Relaxed structures from a DFT study of these cases, among others:
- the reaction Ga(OCH3)* + F* + CH3OH(g) → Ga(OCH3)2* + HF(g) at a top Ga atom (originally bonded to 3 F and 2 O) on fluorinated β-Ga2O3(010), with 11.6 F per nm²
- the reaction Ga(OCH3)2* + F* → Ga vacancy + GaF(OCH3)2(g) at a top Ga atom (originally bonded to 3 F and 2 O) on fluorinated β-Ga2O3(010), with 11.6 F per nm²
- the reaction Ga* + 3 F* → Ga vacancy + GaF3(g) at a top Ga atom (originally bonded to 3 F and 2 O) on fluorinated β-Ga2O3(010), with 11.6 F per nm²
- the reaction Ga* + 3 F* + 2 CH3OH(g) → Ga vacancy + GaF(OCH3)2(g) + 2 HF(g) at a top Ga atom (originally bonded to 3 F and 2 O) on fluorinated β-Ga2O3(010), with 11.6 F per nm²
- the vacancy left by removing a top Ga atom (originally bonded to 3 F and 2 O) and 3 F on fluorinated β-Ga2O3(010), with 11.6 F per nm²
- gaseous GaF(OCH3)2
- the reaction Ga(OCH3)* + F* + Si(CH3)3(OCH3)(g) → Ga(OCH3)2* + SiF(CH3)3(g) at a top Ga atom (originally bonded to 3 F and 2 O) on fluorinated β-Ga2O3(010), with 11.6 F per nm²
- the reaction Ga* + 3 F* + 2 Si(CH3)3(OCH3)(g) → Ga vacancy + GaF(OCH3)2(g) + 2 SiF(CH3)3(g) at a top Ga atom (originally bonded to 3 F and 2 O) on fluorinated β-Ga2O3(010), with 11.6 F per nm²

They can include metastable forms and reference structures, such as a clean host or a free molecule. Learned potentials proposed many of the starting structures, and made any amorphous part.

A slab (2 C, 30 F, 48 Ga, 6 H and 58 O atoms), relaxed in r2SCAN+rVV10 with the first 48 atoms held:
144
Lattice="11.595 0 0 -2.9132 11.8541 0 0 0 30" pbc="T T F"
F 0.421 1.846 6.002
F 6.207 1.847 6.006
F 2.45 10.017 6.001
F 8.243 10.016 6
F 1.438 5.93 6.186
F 7.235 5.929 6.186
F 4.337 5.929 6.371
F 10.134 5.93 6.371
Ga 0.072 5.023 7.224
Ga 5.868 5.022 7.224
Ga 2.802 6.839 7.224
Ga 8.6 6.838 7.224
F 1.545 0.019 7.572
F 7.342 0.02 7.572
Ga 1.18 1.976 7.566
Ga 6.975 1.976 7.567
O 1.456 3.825 7.609
F 4.438 3.794 7.647
O 7.253 3.825 7.608
F 10.237 3.793 7.646
O 1.418 8.035 7.608
O 7.216 8.034 7.609
F -1.565 8.067 7.646
F 4.232 8.066 7.645
Ga 1.692 9.885 7.566
Ga 7.489 9.884 7.566
F 1.327 11.842 7.574
F 7.126 11.844 7.573
O 0.003 5.939 8.832
O 2.871 5.923 8.832
O 5.801 5.938 8.832
O 8.669 5.922 8.832
O 2.711 2.022 8.922
O 8.508 2.022 8.923
Ga 2.882 4.02 8.894
Ga 8.68 4.019 8.893
Ga -0.009 7.841 8.893
Ga 5.79 7.84 8.894
O 0.161 9.838 8.921
O 5.959 9.839 8.92
Ga 4.268 1.071 9.055
Ga 10.066 1.071 9.054
O 0.104 1.823 9.086
O 5.9 1.823 9.087
O 2.77 10.037 9.085
O 8.567 10.038 9.085
Ga -1.396 10.79 9.053
Ga 4.402 10.79 9.053
Ga -0.041 4.848 10.317
Ga 5.762 4.849 10.321
Ga 2.912 7.017 10.317
Ga 8.711 7.003 10.326
O 4.157 3.969 10.379
O 9.951 3.964 10.374
O -1.286 7.895 10.374
O 4.521 7.89 10.377
O 7.324 3.835 10.48
O 1.536 3.856 10.462
O 1.34 8.017 10.465
O 7.138 8.005 10.47
O 4.262 0.065 10.588
O 10.061 0.054 10.584
Ga 7.131 1.847 10.591
Ga 1.339 1.861 10.55
Ga 1.538 10.006 10.562
Ga 7.336 9.999 10.565
O -1.392 11.804 10.585
O 4.402 11.791 10.602
O 0.053 5.889 11.844
Ga 8.775 4.044 11.892
Ga 2.975 4.09 11.888
O 5.857 5.859 11.871
O 2.821 6.002 11.863
O 8.6 5.963 11.858
Ga -0.106 7.803 11.888
Ga 5.702 7.782 11.891
O 2.777 2.098 11.972
O 8.574 2.077 11.99
O 0.095 9.785 11.977
O 5.902 9.77 11.995
Ga 4.342 1.086 12.123
Ga 10.137 1.075 12.124
O 5.964 1.937 12.141
O 0.143 1.977 12.055
O 2.712 9.911 12.073
O 8.526 9.881 12.07
Ga -1.476 10.782 12.129
Ga 4.328 10.775 12.16
O 4.204 4.091 13.394
O 9.999 4.129 13.377
Ga 5.84 4.841 13.395
Ga 0.025 4.904 13.383
Ga 2.825 7.034 13.383
Ga 8.628 6.966 13.392
O -1.344 7.734 13.373
O 4.472 7.747 13.371
Ga 1.397 1.938 13.515
O 1.584 3.959 13.484
O 7.08 7.925 13.521
O 1.254 7.95 13.511
O 1.492 0.035 13.602
O 4.34 0.033 13.636
O 7.376 3.87 13.582
Ga 7.285 9.933 13.566
Ga 1.469 9.97 13.569
O 7.27 11.839 13.609
Ga 7.187 1.853 13.668
O 4.399 11.81 13.684
O 8.707 2.078 14.827
F -0.117 2.199 14.797
O 2.741 2.16 14.827
F 2.988 9.707 14.751
O 0.024 9.764 14.816
F 8.841 9.752 14.804
Ga 8.918 3.933 14.885
Ga 3.043 4.005 14.864
F 0.07 5.944 14.891
F 5.882 5.913 14.891
F 8.582 5.913 14.887
F 2.77 5.957 14.869
Ga -0.252 7.92 14.873
Ga 5.565 7.87 14.88
O 5.9 9.702 14.876
Ga 10.131 0.915 15.211
Ga 4.125 1.007 15.197
O 5.73 1.98 15.15
Ga -1.309 11.01 15.232
Ga 4.558 10.875 15.308
F 0.125 0.06 16.075
H 6.443 3.609 16.248
F 6.069 11.825 16.304
O 3.003 0.037 16.358
C 6.187 2.559 16.412
F 4.79 7.754 16.442
F 3.692 4.116 16.486
F 9.522 4.082 16.516
F -0.872 7.813 16.503
F 3.412 11.504 16.501
H 7.041 2.001 16.783
H 5.375 2.548 17.137
H 1.085 10.197 17.111
C 0.566 11.083 17.472
H -0.301 10.799 18.067
H 1.241 11.688 18.073

A slab (2 C, 30 F, 48 Ga, 6 H and 58 O atoms), relaxed in r2SCAN+rVV10 with the first 48 atoms held:
144
Lattice="11.595 0 0 -2.9132 11.8541 0 0 0 30" pbc="T T F"
F 0.421 1.846 6.002
F 6.207 1.847 6.006
F 2.45 10.017 6.001
F 8.243 10.016 6
F 1.438 5.93 6.186
F 7.235 5.929 6.186
F 4.337 5.929 6.371
F 10.134 5.93 6.371
Ga 0.072 5.023 7.224
Ga 5.868 5.022 7.224
Ga 2.802 6.839 7.224
Ga 8.6 6.838 7.224
F 1.545 0.019 7.572
F 7.342 0.02 7.572
Ga 1.18 1.976 7.566
Ga 6.975 1.976 7.567
O 1.456 3.825 7.609
F 4.438 3.794 7.647
O 7.253 3.825 7.608
F 10.237 3.793 7.646
O 1.418 8.035 7.608
O 7.216 8.034 7.609
F -1.565 8.067 7.646
F 4.232 8.066 7.645
Ga 1.692 9.885 7.566
Ga 7.489 9.884 7.566
F 1.327 11.842 7.574
F 7.126 11.844 7.573
O 0.003 5.939 8.832
O 2.871 5.923 8.832
O 5.801 5.938 8.832
O 8.669 5.922 8.832
O 2.711 2.022 8.922
O 8.508 2.022 8.923
Ga 2.882 4.02 8.894
Ga 8.68 4.019 8.893
Ga -0.009 7.841 8.893
Ga 5.79 7.84 8.894
O 0.161 9.838 8.921
O 5.959 9.839 8.92
Ga 4.268 1.071 9.055
Ga 10.066 1.071 9.054
O 0.104 1.823 9.086
O 5.9 1.823 9.087
O 2.77 10.037 9.085
O 8.567 10.038 9.085
Ga -1.396 10.79 9.053
Ga 4.402 10.79 9.053
Ga -0.032 4.849 10.322
Ga 5.765 4.852 10.325
Ga 2.906 7.01 10.322
Ga 8.703 7.007 10.325
O 4.161 3.972 10.375
O 9.956 3.974 10.375
O -1.287 7.887 10.375
O 4.512 7.889 10.372
O 1.54 3.848 10.47
O 7.338 3.853 10.472
O 1.332 8.008 10.466
O 7.133 8.013 10.472
O 4.265 0.063 10.591
O 10.063 0.062 10.59
Ga 1.343 1.856 10.561
Ga 7.137 1.859 10.563
Ga 1.528 10.004 10.554
Ga 7.332 10.005 10.565
O -1.393 11.796 10.591
O 4.408 11.801 10.587
Ga 2.993 4.073 11.893
Ga 8.786 4.079 11.893
O 0.062 5.867 11.867
O 5.868 5.878 11.866
O 2.811 5.983 11.862
O 8.606 5.994 11.874
Ga -0.114 7.778 11.89
Ga 5.682 7.79 11.888
O 2.792 2.086 11.978
O 8.585 2.092 11.985
O 0.082 9.769 11.976
O 5.88 9.774 11.984
Ga 4.363 1.082 12.141
Ga 10.158 1.089 12.13
O 0.172 1.964 12.08
O 5.963 1.971 12.078
O 2.709 9.885 12.059
O 8.498 9.894 12.088
Ga -1.489 10.772 12.134
Ga 4.307 10.777 12.127
O 4.232 4.121 13.38
O 10.022 4.114 13.372
Ga 0.063 4.857 13.402
Ga 5.859 4.883 13.408
Ga 2.817 6.988 13.398
Ga 8.612 7.009 13.406
O 4.451 7.735 13.365
O -1.351 7.758 13.378
O 1.62 3.906 13.537
O 7.407 3.918 13.545
O 1.255 7.932 13.515
Ga 1.438 9.933 13.536
O 1.449 0.001 13.626
O 7.247 0.017 13.612
O 10.115 0.001 13.618
Ga 1.454 1.901 13.556
Ga 7.229 1.919 13.564
O 7.058 7.964 13.555
Ga 7.22 9.958 13.568
O 1.413 11.829 13.613
F -0.097 2.141 14.812
O 2.907 2.084 14.81
F 5.693 2.082 14.815
O 8.666 2.112 14.843
F 2.988 9.663 14.751
F 8.799 9.738 14.835
O 0.037 9.762 14.843
O 5.778 9.775 14.843
Ga 3.143 3.934 14.881
Ga 8.94 3.958 14.884
F 0.086 5.943 14.881
F 2.797 5.912 14.882
F 8.587 5.922 14.887
F 5.877 5.959 14.898
Ga -0.253 7.914 14.879
Ga 5.511 7.929 14.886
Ga 10.04 0.911 15.231
Ga -1.366 10.957 15.248
Ga 4.381 10.977 15.229
Ga 4.25 0.818 15.265
F 11.498 0.018 16.105
O 2.864 11.776 16.195
F 8.686 0.014 16.281
O 2.796 0.004 16.389
F 3.73 4.062 16.523
F 9.67 4.089 16.466
F -0.931 7.788 16.485
F 4.761 7.806 16.463
H 1.687 1.662 17.057
H 1.971 10.142 17.171
C 2.348 0.89 17.446
C 2.594 11.007 17.398
H 3.544 10.677 17.824
H 3.22 1.37 17.895
H 2.096 11.643 18.128
H 1.834 0.296 18.2

A slab (2 C, 30 F, 48 Ga, 6 H and 58 O atoms), relaxed in r2SCAN+rVV10 with the first 48 atoms held:
144
Lattice="11.595 0 0 -2.9132 11.8541 0 0 0 30" pbc="T T F"
F 0.421 1.846 6.002
F 6.207 1.847 6.006
F 2.45 10.017 6.001
F 8.243 10.016 6
F 1.438 5.93 6.186
F 7.235 5.929 6.186
F 4.337 5.929 6.371
F 10.134 5.93 6.371
Ga 0.072 5.023 7.224
Ga 5.868 5.022 7.224
Ga 2.802 6.839 7.224
Ga 8.6 6.838 7.224
F 1.545 0.019 7.572
F 7.342 0.02 7.572
Ga 1.18 1.976 7.566
Ga 6.975 1.976 7.567
O 1.456 3.825 7.609
F 4.438 3.794 7.647
O 7.253 3.825 7.608
F 10.237 3.793 7.646
O 1.418 8.035 7.608
O 7.216 8.034 7.609
F -1.565 8.067 7.646
F 4.232 8.066 7.645
Ga 1.692 9.885 7.566
Ga 7.489 9.884 7.566
F 1.327 11.842 7.574
F 7.126 11.844 7.573
O 0.003 5.939 8.832
O 2.871 5.923 8.832
O 5.801 5.938 8.832
O 8.669 5.922 8.832
O 2.711 2.022 8.922
O 8.508 2.022 8.923
Ga 2.882 4.02 8.894
Ga 8.68 4.019 8.893
Ga -0.009 7.841 8.893
Ga 5.79 7.84 8.894
O 0.161 9.838 8.921
O 5.959 9.839 8.92
Ga 4.268 1.071 9.055
Ga 10.066 1.071 9.054
O 0.104 1.823 9.086
O 5.9 1.823 9.087
O 2.77 10.037 9.085
O 8.567 10.038 9.085
Ga -1.396 10.79 9.053
Ga 4.402 10.79 9.053
Ga -0.041 4.848 10.317
Ga 5.762 4.848 10.32
Ga 2.912 7.017 10.317
Ga 8.711 7.002 10.327
O 4.156 3.968 10.381
O 9.951 3.965 10.374
O -1.287 7.895 10.372
O 4.521 7.89 10.376
O 7.324 3.835 10.48
O 1.535 3.855 10.464
O 1.34 8.016 10.464
O 7.138 8.005 10.47
O 4.262 0.065 10.587
O 10.061 0.054 10.584
Ga 7.132 1.847 10.59
Ga 1.338 1.86 10.552
Ga 1.537 10.005 10.561
Ga 7.337 9.999 10.565
O -1.392 11.804 10.586
O 4.402 11.791 10.601
O 0.052 5.89 11.843
Ga 8.775 4.045 11.892
Ga 2.974 4.091 11.889
O 5.858 5.86 11.868
O 2.821 6.003 11.863
O 8.601 5.964 11.86
Ga -0.107 7.804 11.887
Ga 5.702 7.782 11.89
O 2.777 2.098 11.975
O 8.574 2.077 11.989
O 0.095 9.785 11.975
O 5.901 9.77 11.995
Ga 4.341 1.085 12.121
Ga 10.137 1.076 12.124
O 5.962 1.938 12.139
O 0.145 1.975 12.059
O 2.713 9.909 12.07
O 8.524 9.883 12.072
Ga -1.476 10.782 12.131
Ga 4.328 10.775 12.159
O 4.203 4.098 13.398
O 10.003 4.127 13.376
Ga 5.842 4.843 13.392
Ga 0.025 4.911 13.385
Ga 2.827 7.038 13.382
Ga 8.63 6.968 13.395
O -1.344 7.738 13.369
O 4.478 7.743 13.372
Ga 1.398 1.935 13.519
O 1.582 3.962 13.485
O 1.254 7.949 13.509
O 7.082 7.925 13.525
O 1.489 0.031 13.607
O 4.338 0.024 13.632
O 7.377 3.87 13.577
Ga 7.28 9.935 13.565
Ga 1.473 9.96 13.57
O 7.267 11.841 13.611
Ga 7.183 1.855 13.666
O 4.396 11.813 13.68
F 3.002 9.695 14.737
O 8.7 2.08 14.83
F -0.115 2.194 14.808
O 2.749 2.17 14.826
O 0.033 9.77 14.817
F 8.836 9.751 14.808
Ga 8.922 3.933 14.884
Ga 3.04 4.016 14.863
F 5.882 5.907 14.892
F 8.58 5.906 14.886
F 0.077 5.953 14.892
F 2.779 5.965 14.872
Ga -0.258 7.929 14.876
Ga 5.571 7.871 14.881
O 5.895 9.707 14.875
O 5.714 1.99 15.137
Ga 10.121 0.914 15.212
Ga 4.122 0.987 15.183
Ga -1.313 10.992 15.237
Ga 4.546 10.875 15.306
F 0.117 0.06 16.085
H 6.445 3.618 16.224
O 2.984 0.009 16.35
F 6.059 11.827 16.307
C 6.166 2.575 16.397
F 3.599 4.106 16.522
F 9.546 4.074 16.51
F 4.82 7.743 16.453
F -0.971 7.807 16.464
F 3.384 11.526 16.471
H 7.005 2.006 16.786
H 5.345 2.587 17.112
H 2.301 1.712 17.376
C 2.651 0.7 17.584
H 1.872 0.139 18.093
H 3.545 0.722 18.207

A molecule (2 C, 1 F, 1 Ga, 6 H and 2 O atoms), relaxed in r2SCAN+rVV10:
12
pbc="F F F"
Ga -0.023 0.008 0.031
F 0.858 -0.333 -1.442
O -0.725 -1.333 0.906
C -0.583 -2.667 0.42
H -1.573 -3.076 0.208
H 0.023 -2.728 -0.489
H -0.112 -3.275 1.195
O -0.154 1.672 0.553
C 0.456 2.716 -0.204
H 1.206 3.213 0.415
H 0.938 2.357 -1.117
H -0.31 3.445 -0.477

A molecule (2 C, 1 F, 1 Ga, 6 H and 2 O atoms), relaxed in r2SCAN+rVV10:
12
pbc="F F F"
Ga -1.364 0.411 0.734
F -2.835 0.853 1.528
O -0.855 -1.255 0.988
C 0.344 -1.786 0.44
H 1.232 -1.357 0.913
H 0.342 -2.86 0.631
H 0.415 -1.632 -0.641
O -0.609 1.695 -0.202
C 0.59 1.505 -0.943
H 0.908 2.484 -1.303
H 1.398 1.087 -0.334
H 0.434 0.856 -1.81

A molecule (4 C, 2 F, 2 Ga, 12 H and 4 O atoms), relaxed in r2SCAN+rVV10:
24
pbc="F F F"
Ga -0.624 0.96 0.984
F -0.041 1.871 2.361
O -0.216 -0.895 0.989
C -1.197 -1.947 1.079
H -1.069 -2.629 0.238
H -1.055 -2.479 2.019
H -2.194 -1.509 1.041
O -2.302 1.149 0.462
C -3.059 2.278 0.877
H -4.117 2.013 0.823
H -2.831 2.584 1.903
H -2.886 3.133 0.215
Ga 1.217 -0.865 -0.259
F 2.831 -0.971 0.411
O 0.801 1.002 -0.292
C 1.832 2.007 -0.229
H 1.386 2.976 -0.451
H 2.59 1.778 -0.977
H 2.288 2.027 0.761
O 0.77 -1.904 -1.617
C 1.775 -2.515 -2.416
H 2.089 -1.849 -3.226
H 1.351 -3.418 -2.86
H 2.66 -2.797 -1.837
